Relaxed structures from a DFT study of the gas-phase addition MoO2Br2 + CH3OH → MoO(CH3O)(OH)Br2

They can include metastable forms and fragments. Learned potentials proposed many of the starting structures.

A free molecule (2 Br, 1 C, 4 H, 1 Mo and 3 O atoms, singlet), relaxed in ωB97X-D3(BJ):
11
pbc="F F F"
Mo -0.296 0.112 1.104
Br -1.411 1.947 -0.115
Br 2.01 -0.769 1.091
C -0.043 -0.832 -1.757
H 1.054 -0.941 -1.745
H -0.318 0.128 -2.224
H -0.5 -1.666 -2.309
O -0.522 -0.854 -0.432
O 0.348 1.433 2.241
H 0.972 2.134 2.018
O -1.293 -0.692 2.129

The reactants' complex (2 Br, 1 C, 4 H, 1 Mo and 3 O atoms, singlet), relaxed in ωB97X-D3(BJ):
11
pbc="F F F"
Mo -0.557 0.022 1.571
Br -1.212 -2.179 0.793
Br -1.653 2.162 1.118
O -0.999 -0.118 3.162
O 1.095 0.168 1.614
C 0.809 -0.273 -1.483
H 0.7 -0.144 -2.57
H 1.746 0.186 -1.13
H 0.815 -1.344 -1.243
O -0.322 0.293 -0.804
H -0.421 1.227 -1.028
